Relaxed structures: P43212 SiO2(001) on Fd-3m Si(100)

1 cell of SiO2(001) on 4 of Si(100), with [100] along [011]; the film is strained by +2.2% and +2.2% in the plane and −2.8% along its normal. The learned potential PET-MAD placed the film on the substrate, for up to three pairs of terminations. DFT then relaxed up to 6 Å on each side of the interface, with the rest of the substrate held and the rest of the film rigid, and the same atoms of each slab alone.

The interface (8 H, 54 O and 95 Si atoms), relaxed in r2SCAN+rVV10:
157
Lattice="7.6806 0 0 0 7.6806 0 0 0 56" pbc="T T F"
H 1.923 1.66 6.698
H 5.763 1.66 6.698
H 1.923 5.5 6.698
H 5.763 5.5 6.698
H 1.915 3.691 7.848
H 5.755 3.691 7.848
H 1.915 7.531 7.848
H 5.755 7.531 7.848
Si 1.92 2.223 8.072
Si 5.76 2.223 8.072
Si 1.92 6.063 8.072
Si 5.76 6.063 8.072
Si 3.839 1.895 9.363
Si 7.679 1.895 9.363
Si 3.839 5.736 9.363
Si 7.679 5.736 9.363
Si 0 3.818 10.72
Si 3.841 3.818 10.72
Si 0 7.658 10.72
Si 3.841 7.658 10.72
Si 1.92 0.002 12.076
Si 5.76 0.002 12.076
Si 1.92 3.842 12.076
Si 5.76 3.842 12.076
Si 1.92 1.92 13.43
Si 5.76 1.92 13.43
Si 1.92 5.76 13.43
Si 5.76 5.76 13.43
Si 0 1.92 14.788
Si 3.84 1.92 14.788
Si 0 5.76 14.788
Si 3.84 5.76 14.788
Si 0 0 16.146
Si 3.84 0 16.146
Si 0 3.84 16.146
Si 3.84 3.84 16.146
Si 1.92 0 17.504
Si 5.76 0 17.504
Si 1.92 3.84 17.504
Si 5.76 3.84 17.504
Si 1.92 1.92 18.861
Si 5.76 1.92 18.861
Si 1.92 5.76 18.861
Si 5.76 5.76 18.861
Si 0 1.92 20.219
Si 3.84 1.92 20.219
Si 0 5.76 20.219
Si 3.84 5.76 20.219
Si 0 0 21.577
Si 3.84 0 21.577
Si 0 3.84 21.577
Si 3.84 3.84 21.577
Si 1.92 0 22.935
Si 5.76 0 22.935
Si 1.92 3.84 22.935
Si 5.76 3.84 22.935
Si 1.92 1.92 24.292
Si 5.76 1.92 24.292
Si 1.92 5.76 24.292
Si 5.76 5.76 24.292
Si 0.007 1.965 25.592
Si 0.01 5.714 25.605
Si 3.826 1.939 25.721
Si 3.83 5.729 25.723
Si 7.622 0.009 26.813
Si 0.096 3.827 27.014
Si 3.807 7.675 27.073
Si 3.809 3.83 27.199
Si 1.75 7.598 28.242
Si 5.825 0.067 28.306
Si 5.882 3.882 28.369
Si 1.859 3.744 28.665
Si 6.401 1.958 29.608
Si 6.404 5.853 29.556
Si 1.167 1.628 29.741
Si 1.196 5.813 29.698
O 5.481 5.97 30.913
O 1.684 0.912 31.179
Si 1.854 7.006 31.649
Si 5.659 2.138 31.811
Si 5.001 6.764 32.233
O 5.547 0.605 32.333
O 4.282 2.889 32.282
O 3.367 6.765 32.254
O 6.92 2.92 32.487
O 0.727 6.705 32.788
O 1.798 2.959 33.198
O 5.82 6.043 33.435
Si 3.357 2.952 33.624
Si 0.274 3.127 33.711
Si 7.38 6.116 33.906
O 0.13 4.618 34.312
O 3.684 4.317 34.426
O 3.65 1.64 34.529
O 7.591 2.041 34.833
O 7.489 7.077 35.19
O 3.777 6.817 35.376
Si 4.033 0.686 35.779
Si 7.162 0.843 35.821
Si 3.769 5.237 35.751
O 5.587 0.927 36.173
O 5.138 4.857 36.527
O 2.448 4.936 36.635
O 3.09 1.063 37.032
O 0.391 1.004 37.13
O 7.625 4.754 37.461
Si 6.056 4.783 37.847
Si 1.76 1.395 37.892
Si 1.494 4.522 37.868
O 1.738 2.97 38.259
O 5.675 3.411 38.612
O 5.744 6.103 38.727
O 1.874 5.465 39.121
O 1.817 0.485 39.217
O 5.571 0.928 39.551
Si 5.597 2.498 39.936
Si 2.205 6.796 39.98
Si 5.333 7.06 39.959
O 3.78 6.821 40.348
O 4.225 2.881 40.701
O 6.917 2.815 40.814
O 6.275 6.679 41.212
O 1.295 6.741 41.305
O 1.741 2.988 41.639
Si 3.312 2.96 42.023
Si 0.193 3.224 42.047
Si 7.608 6.35 42.071
O 7.634 4.776 42.441
O 3.695 4.332 42.789
O 3.626 1.64 42.902
O 7.495 2.278 43.298
O 7.551 7.26 43.396
O 3.808 6.815 43.726
Si 4.024 0.687 44.135
Si 3.877 5.236 44.102
Si 7.171 0.948 44.168
O 5.577 0.958 44.561
O 5.312 4.816 44.733
O 2.631 4.923 45.085
O 3.047 1.074 45.37
O 0.412 0.969 45.48
O 0.081 5.175 45.829
Si 6.18 4.931 46.1
Si 1.546 4.623 46.231
Si 1.741 1.498 46.255
O 1.425 3.054 46.511
O 6.118 3.477 46.87
O 5.512 6.173 46.867
Si 5.157 2.312 47.396
O 2.099 5.498 47.53
O 1.77 0.495 47.568
O 3.665 2.533 47.595
O 5.916 0.96 47.709
Si 2.642 6.921 47.933
Si 5.679 7.067 48.262
O 3.993 7.086 48.69
O 6.678 6.568 49.296

The strained slab of P43212 SiO2(001) alone (54 O and 27 Si atoms), relaxed in r2SCAN+rVV10:
81
Lattice="7.6806 0 0 0 7.6806 0 0 0 32" pbc="T T F"
O 5.807 5.827 6.712
O 5.341 0.885 7.226
Si 5.307 6.897 7.673
Si 5.456 2.217 8.034
O 3.704 6.733 8.184
O 4.162 3.007 8.409
O 6.854 2.721 8.548
Si 2.406 7.456 8.676
O 2.279 1.308 8.764
O 1.146 6.531 8.951
O 6.142 7.081 9.1
O 1.581 3.46 9.56
Si 3.096 2.858 9.698
Si 0.019 3.342 9.84
Si 7.415 6.409 9.808
O 7.166 4.842 10.122
O 3.693 4.221 10.522
O 3.688 1.692 10.701
O 7.402 2.313 11.045
O 7.638 7.29 11.142
O 3.761 6.784 11.414
Si 3.758 5.167 11.806
Si 4.028 0.656 11.88
Si 7.147 0.954 11.904
O 5.577 0.903 12.266
O 5.129 4.834 12.619
O 2.438 4.913 12.727
O 3.08 1.04 13.124
O 0.381 0.981 13.222
O 7.615 4.731 13.553
Si 6.046 4.759 13.94
Si 1.75 1.372 13.984
Si 1.484 4.499 13.96
O 1.728 2.947 14.351
O 5.665 3.388 14.704
O 5.734 6.079 14.82
O 1.864 5.441 15.214
O 1.807 0.462 15.309
O 5.561 0.905 15.644
Si 5.587 2.475 16.028
Si 2.195 6.773 16.073
Si 5.323 7.037 16.052
O 3.77 6.797 16.441
O 4.215 2.858 16.793
O 6.907 2.792 16.907
O 6.266 6.656 17.305
O 1.285 6.718 17.398
O 1.732 2.965 17.732
Si 3.302 2.937 18.115
Si 0.183 3.201 18.14
Si 7.598 6.327 18.163
O 7.624 4.753 18.534
O 3.685 4.308 18.881
O 3.616 1.616 18.994
O 7.486 2.255 19.39
O 7.541 7.237 19.488
O 3.798 6.791 19.819
Si 4.014 0.664 20.227
Si 3.868 5.213 20.194
Si 7.161 0.924 20.26
O 5.567 0.935 20.653
O 5.302 4.792 20.825
O 2.621 4.9 21.177
O 3.037 1.051 21.462
O 0.402 0.946 21.572
O 0.072 5.151 21.921
Si 6.17 4.907 22.192
Si 1.732 1.475 22.348
Si 1.536 4.599 22.324
O 1.415 3.031 22.603
O 6.108 3.453 22.963
O 5.503 6.15 22.96
Si 5.147 2.289 23.489
O 2.09 5.475 23.623
O 1.76 0.471 23.66
O 3.655 2.509 23.688
O 5.907 0.937 23.801
Si 2.632 6.898 24.025
Si 5.669 7.044 24.354
O 3.983 7.063 24.783
O 6.668 6.545 25.388

The interface (8 H, 54 O and 95 Si atoms), relaxed in r2SCAN+rVV10:
157
Lattice="7.6806 0 0 0 7.6806 0 0 0 56" pbc="T T F"
H 1.923 1.66 6.572
H 5.763 1.66 6.572
H 1.923 5.5 6.572
H 5.763 5.5 6.572
H 1.915 3.691 7.722
H 5.755 3.691 7.722
H 1.915 7.531 7.722
H 5.755 7.531 7.722
Si 1.92 2.223 7.946
Si 5.76 2.223 7.946
Si 1.92 6.063 7.946
Si 5.76 6.063 7.946
Si 3.839 1.895 9.237
Si 7.679 1.895 9.237
Si 3.839 5.736 9.237
Si 7.679 5.736 9.237
Si 0 3.818 10.594
Si 3.841 3.818 10.594
Si 0 7.658 10.594
Si 3.841 7.658 10.594
Si 1.92 0.002 11.95
Si 5.76 0.002 11.95
Si 1.92 3.842 11.95
Si 5.76 3.842 11.95
Si 1.92 1.92 13.304
Si 5.76 1.92 13.304
Si 1.92 5.76 13.304
Si 5.76 5.76 13.304
Si 0 1.92 14.662
Si 3.84 1.92 14.662
Si 0 5.76 14.662
Si 3.84 5.76 14.662
Si 0 0 16.02
Si 3.84 0 16.02
Si 0 3.84 16.02
Si 3.84 3.84 16.02
Si 1.92 0 17.378
Si 5.76 0 17.378
Si 1.92 3.84 17.378
Si 5.76 3.84 17.378
Si 1.92 1.92 18.735
Si 5.76 1.92 18.735
Si 1.92 5.76 18.735
Si 5.76 5.76 18.735
Si 0 1.92 20.093
Si 3.84 1.92 20.093
Si 0 5.76 20.093
Si 3.84 5.76 20.093
Si 0 0 21.451
Si 3.84 0 21.451
Si 0 3.84 21.451
Si 3.84 3.84 21.451
Si 1.92 0 22.809
Si 5.76 0 22.809
Si 1.92 3.84 22.809
Si 5.76 3.84 22.809
Si 1.92 1.92 24.166
Si 5.76 1.92 24.166
Si 1.92 5.76 24.166
Si 5.76 5.76 24.166
Si 0.015 1.971 25.478
Si 0.006 5.714 25.467
Si 3.825 1.949 25.595
Si 3.827 5.734 25.603
Si 7.632 7.676 26.68
Si 3.802 0.007 26.944
Si 0.092 3.854 26.898
Si 3.815 3.835 27.086
Si 1.747 0.081 28.122
Si 5.831 7.614 28.152
Si 5.888 3.738 28.268
Si 1.855 3.948 28.549
Si 6.4 5.722 29.424
Si 6.369 1.755 29.516
Si 1.162 1.873 29.567
Si 1.182 6.076 29.652
O 5.404 5.682 30.735
O 1.717 6.82 31.073
Si 2.032 0.733 31.455
Si 5.193 1.628 31.582
O 3.654 1.018 31.661
O 5.211 3.207 31.933
Si 5.132 4.808 32.057
O 3.599 5.089 32.456
O 6.139 0.898 32.7
O 1.167 1.068 32.818
O 6.28 5.274 33.078
O 1.222 5.064 33.626
Si 7.454 0.906 33.667
Si 2.82 5.067 33.862
Si 7.445 5.568 34.14
O 7.496 7.158 34.44
O 3.316 6.428 34.563
O 3.279 3.738 34.675
O 7.307 2.103 34.765
O 7.067 4.701 35.445
O 3.477 1.199 35.48
Si 3.703 2.752 35.885
Si 6.829 3.165 35.913
Si 3.442 7.315 35.891
O 5.259 2.957 36.286
O 4.811 6.888 36.639
O 2.12 6.967 36.747
O 2.762 3.093 37.144
O 0.063 3.035 37.242
O 7.297 6.785 37.573
Si 1.432 3.426 38.004
Si 1.166 6.553 37.98
Si 5.728 6.813 37.959
O 1.41 5.001 38.371
O 5.346 5.441 38.724
O 5.416 0.453 38.84
O 1.546 7.495 39.234
O 1.489 2.515 39.329
O 5.243 2.959 39.664
Si 5.269 4.529 40.048
Si 1.877 1.146 40.093
Si 5.005 1.41 40.072
O 3.452 1.171 40.461
O 3.897 4.912 40.813
O 6.588 4.846 40.927
O 5.947 1.029 41.325
O 0.967 1.091 41.418
O 1.413 5.019 41.752
Si 2.984 4.991 42.135
Si 7.28 0.7 42.183
Si 7.546 5.254 42.16
O 7.306 6.806 42.554
O 3.367 6.362 42.901
O 3.298 3.67 43.014
O 7.167 4.308 43.41
O 7.223 1.61 43.508
O 3.48 1.165 43.839
Si 3.689 2.719 44.246
Si 3.299 7.28 44.216
Si 6.827 2.979 44.272
O 5.247 2.944 44.654
O 1.848 6.981 44.865
O 4.55 6.866 45.182
O 2.722 3.126 45.469
O 0.009 3.068 45.638
O 7.115 6.812 46.01
Si 1.051 6.645 46.243
Si 1.412 3.5 46.358
Si 5.568 6.659 46.4
O 1.365 5.098 46.628
O 5.279 5.171 47.01
O 1.616 0.023 47.299
O 5.163 0.123 47.52
O 1.549 2.666 47.709
O 5.006 2.749 47.887
Si 4.419 1.317 48.207
Si 5.711 4.188 48.202
Si 1.43 1.197 48.463
O 3.115 1.143 49.033
O 0.273 1.012 49.441
O 6.532 4.531 49.413

The strained slab of P43212 SiO2(001) alone (54 O and 27 Si atoms), relaxed in r2SCAN+rVV10:
81
Lattice="7.6806 0 0 0 7.6806 0 0 0 33.6" pbc="T T F"
O 5.044 5.257 7.323
O 5.48 2.481 7.847
Si 5.073 4.107 8.32
Si 5.234 1.289 8.822
O 3.866 0.578 9.139
O 3.662 3.557 9.075
O 2.621 5.872 9.337
O 6.503 0.793 9.601
O 6.113 4.336 9.611
O 1.045 4.099 9.977
Si 2.646 4.364 10.018
Si 2.816 7.311 9.991
O 1.459 0.519 10.233
Si 7.345 4.794 10.512
Si 7.595 0.341 10.747
O 7.411 6.411 10.866
O 3.49 6.796 11.362
O 3.189 3.907 11.54
O 7.24 1.376 11.992
O 7.17 4.128 11.959
O 3.441 1.322 12.403
Si 3.684 2.892 12.718
Si 6.842 2.805 12.784
Si 3.457 7.441 12.823
O 5.257 2.956 13.154
O 4.808 6.887 13.508
O 2.118 6.966 13.616
O 2.759 3.093 14.013
O 0.06 3.034 14.111
O 7.294 6.784 14.442
Si 1.163 6.552 14.849
Si 5.725 6.812 14.828
Si 1.43 3.425 14.873
O 1.407 5 15.24
O 5.344 5.441 15.593
O 5.413 0.452 15.708
O 1.543 7.494 16.102
O 1.486 2.515 16.198
O 5.24 2.958 16.532
Si 5.002 1.409 16.94
Si 5.266 4.528 16.917
Si 1.874 1.145 16.961
O 3.449 1.17 17.329
O 3.894 4.911 17.682
O 6.586 4.845 17.795
O 5.945 1.028 18.193
O 0.964 1.09 18.286
O 1.411 5.018 18.62
Si 2.981 4.99 19.004
Si 7.543 5.254 19.028
Si 7.277 0.699 19.052
O 7.304 6.806 19.423
O 3.364 6.361 19.77
O 3.295 3.669 19.883
O 7.165 4.308 20.279
O 7.22 1.609 20.377
O 3.477 1.164 20.707
Si 3.687 2.718 21.114
Si 6.824 2.978 21.14
Si 3.297 7.28 21.085
O 5.245 2.944 21.523
O 1.845 6.98 21.733
O 4.547 6.866 22.051
O 2.72 3.125 22.337
O 0.006 3.068 22.507
O 7.112 6.812 22.879
Si 1.048 6.644 23.112
Si 1.409 3.499 23.227
Si 5.566 6.658 23.269
O 1.362 5.098 23.497
O 5.276 5.17 23.878
O 1.613 0.023 24.167
O 5.16 0.122 24.388
O 1.546 2.666 24.577
O 5.003 2.748 24.756
Si 4.416 1.317 25.076
Si 5.709 4.188 25.071
Si 1.427 1.197 25.332
O 3.112 1.142 25.901
O 0.27 1.011 26.309
O 6.529 4.53 26.282
